Relaxed crystal structures

HoPt2Si2 (P4/nmm), relaxed in r2SCAN:
{"group": "P4/nmm", "origin": 2, "cell": {"a": 4.149, "c": 9.865}, "sites": [["Ho", "2c", 0.25, 0.25, 0.2523], ["Pt", "2a", 0.75, 0.25, 0], ["Pt", "2c", 0.25, 0.25, 0.6252], ["Si", "2b", 0.75, 0.25, 0.5], ["Si", "2c", 0.25, 0.25, 0.8655]]}

HoIr2Si2 (P4/nmm), relaxed in r2SCAN:
{"group": "P4/nmm", "origin": 2, "cell": {"a": 4.093, "c": 9.806}, "sites": [["Ho", "2c", 0.25, 0.25, 0.2536], ["Ir", "2a", 0.75, 0.25, 0], ["Ir", "2c", 0.25, 0.25, 0.6297], ["Si", "2b", 0.75, 0.25, 0.5], ["Si", "2c", 0.25, 0.25, 0.8693]]}

HoRhIrSi2 (P4/nmm), relaxed in r2SCAN:
{"group": "P4/nmm", "origin": 2, "cell": {"a": 4.042, "c": 9.892}, "sites": [["Ho", "2c", 0.25, 0.25, 0.2488], ["Ir", "2a", 0.75, 0.25, 0], ["Rh", "2b", 0.75, 0.25, 0.5], ["Si", "2c", 0.25, 0.25, 0.6273], ["Si", "2c", 0.25, 0.25, 0.8709]]}

HoRuIrSi2 (P4/nmm), relaxed in r2SCAN:
{"group": "P4/nmm", "origin": 2, "cell": {"a": 4.099, "c": 9.692}, "sites": [["Ho", "2c", 0.25, 0.25, 0.2557], ["Ir", "2a", 0.75, 0.25, 0], ["Ru", "2b", 0.75, 0.25, 0.5], ["Si", "2c", 0.25, 0.25, 0.6189], ["Si", "2c", 0.25, 0.25, 0.8711]]}

Ho4Ru4Ir4Si8H (Fmm2), no spin, relaxed in r2SCAN:
{"group": "Fmm2", "cell": {"a": 8.221, "b": 8.25, "c": 19.332}, "sites": [["Ho", "8d", 0.2585, 0, 0.125], ["Ho", "8c", 0, 0.2525, 0.3744], ["Ir", "4a", 0, 0, 0.0012], ["Ir", "4a", 0, 0, 0.4962], ["Ru", "8b", 0.25, 0.25, -0.0012], ["Si", "8d", 0.2486, 0, 0.3102], ["Si", "8c", 0, 0.2509, 0.1875], ["Ru", "4a", 0, 0, 0.2478], ["Ru", "4a", 0, 0, 0.7495], ["Ir", "8b", 0.25, 0.25, 0.249], ["Si", "8d", 0.2521, 0, 0.4366], ["Si", "8c", 0, 0.2582, 0.06], ["H", "4a", 0, 0, 0.0887]]}

ScRhIrSi2 (P4/nmm), relaxed in PBEsol:
{"group": "P4/nmm", "origin": 2, "cell": {"a": 3.97, "c": 9.723}, "sites": [["Sc", "2c", 0.25, 0.25, 0.2465], ["Ir", "2a", 0.75, 0.25, 0], ["Rh", "2b", 0.75, 0.25, 0.5], ["Si", "2c", 0.25, 0.25, 0.6291], ["Si", "2c", 0.25, 0.25, 0.8675]]}

HoRhIrSi2 (P4/nmm), relaxed in PBEsol:
{"group": "P4/nmm", "origin": 2, "cell": {"a": 4.019, "c": 9.868}, "sites": [["Ho", "2c", 0.25, 0.25, 0.2489], ["Ir", "2a", 0.75, 0.25, 0], ["Rh", "2b", 0.75, 0.25, 0.5], ["Si", "2c", 0.25, 0.25, 0.6277], ["Si", "2c", 0.25, 0.25, 0.8698]]}

HoNiCuSi2 (P4/nmm), relaxed in r2SCAN:
{"group": "P4/nmm", "origin": 2, "cell": {"a": 3.931, "c": 9.683}, "sites": [["Ho", "2c", 0.25, 0.25, 0.2452], ["Ni", "2a", 0.75, 0.25, 0], ["Cu", "2b", 0.75, 0.25, 0.5], ["Si", "2c", 0.25, 0.25, 0.6356], ["Si", "2c", 0.25, 0.25, 0.88]]}

HoPtCuSi2 (P4/nmm), relaxed in PBEsol:
{"group": "P4/nmm", "origin": 2, "cell": {"a": 4.011, "c": 10.021}, "sites": [["Ho", "2c", 0.25, 0.25, 0.236], ["Cu", "2a", 0.75, 0.25, 0], ["Pt", "2c", 0.25, 0.25, 0.6325], ["Si", "2b", 0.75, 0.25, 0.5], ["Si", "2c", 0.25, 0.25, 0.871]]}

HoIrPtSi2 (P4/nmm), relaxed in r2SCAN:
{"group": "P4/nmm", "origin": 2, "cell": {"a": 4.096, "c": 9.908}, "sites": [["Ho", "2c", 0.25, 0.25, 0.2508], ["Ir", "2a", 0.75, 0.25, 0], ["Pt", "2c", 0.25, 0.25, 0.6304], ["Si", "2b", 0.75, 0.25, 0.5], ["Si", "2c", 0.25, 0.25, 0.8717]]}

LaIr2Si2 (P4/nmm), relaxed in r2SCAN:
{"group": "P4/nmm", "origin": 2, "cell": {"a": 4.198, "c": 9.988}, "sites": [["La", "2c", 0.25, 0.25, 0.2563], ["Ir", "2a", 0.75, 0.25, 0], ["Ir", "2c", 0.25, 0.25, 0.6262], ["Si", "2b", 0.75, 0.25, 0.5], ["Si", "2c", 0.25, 0.25, 0.8732]]}

MgIrPtSi2 (P4/nmm), relaxed in PBEsol:
{"group": "P4/nmm", "origin": 2, "cell": {"a": 3.944, "c": 10.248}, "sites": [["Mg", "2c", 0.25, 0.25, 0.2345], ["Ir", "2a", 0.75, 0.25, 0], ["Pt", "2c", 0.25, 0.25, 0.6391], ["Si", "2b", 0.75, 0.25, 0.5], ["Si", "2c", 0.25, 0.25, 0.8705]]}

MgRhIrSi2 (P4/nmm), relaxed in r2SCAN:
{"group": "P4/nmm", "origin": 2, "cell": {"a": 4.037, "c": 9.608}, "sites": [["Mg", "2c", 0.25, 0.25, 0.2488], ["Ir", "2a", 0.75, 0.25, 0], ["Rh", "2b", 0.75, 0.25, 0.5], ["Si", "2c", 0.25, 0.25, 0.6274], ["Si", "2c", 0.25, 0.25, 0.8708]]}

MgCoNiSi2 (P4/nmm), relaxed in PBEsol:
{"group": "P4/nmm", "origin": 2, "cell": {"a": 3.785, "c": 9.475}, "sites": [["Mg", "2c", 0.25, 0.25, 0.2452], ["Co", "2a", 0.75, 0.25, 0], ["Ni", "2b", 0.75, 0.25, 0.5], ["Si", "2c", 0.25, 0.25, 0.6296], ["Si", "2c", 0.25, 0.25, 0.8762]]}

LiRhIrSi2 (P4/nmm), relaxed in r2SCAN:
{"group": "P4/nmm", "origin": 2, "cell": {"a": 4.034, "c": 9.562}, "sites": [["Li", "2c", 0.25, 0.25, 0.2424], ["Ir", "2a", 0.75, 0.25, 0], ["Rh", "2b", 0.75, 0.25, 0.5], ["Si", "2c", 0.25, 0.25, 0.6246], ["Si", "2c", 0.25, 0.25, 0.8723]]}

Mg4Rh4Ir4Si8H (Fmm2), no spin, relaxed in r2SCAN:
{"group": "Fmm2", "cell": {"a": 8.07, "b": 8.156, "c": 19.137}, "sites": [["Mg", "8d", 0.2584, 0, 0.1256], ["Mg", "8c", 0, 0.2515, 0.3701], ["Rh", "4a", 0, 0, 0.0005], ["Rh", "4a", 0, 0, 0.4942], ["Rh", "8b", 0.25, 0.25, -0.0047], ["Si", "8d", 0.2493, 0, 0.3108], ["Si", "8c", 0, 0.2506, 0.1816], ["Ir", "4a", 0, 0, 0.2455], ["Ir", "4a", 0, 0, 0.7456], ["Ir", "8b", 0.25, 0.25, 0.2465], ["Si", "8d", 0.2535, 0, 0.4324], ["Si", "8c", 0, 0.2575, 0.0595], ["H", "4a", 0, 0, 0.0872]]}

LuPt2Si2 (P4/nmm), relaxed in r2SCAN:
{"group": "P4/nmm", "origin": 2, "cell": {"a": 4.091, "c": 10.001}, "sites": [["Lu", "2c", 0.25, 0.25, 0.249], ["Pt", "2a", 0.75, 0.25, 0], ["Pt", "2c", 0.25, 0.25, 0.6278], ["Si", "2b", 0.75, 0.25, 0.5], ["Si", "2c", 0.25, 0.25, 0.8632]]}
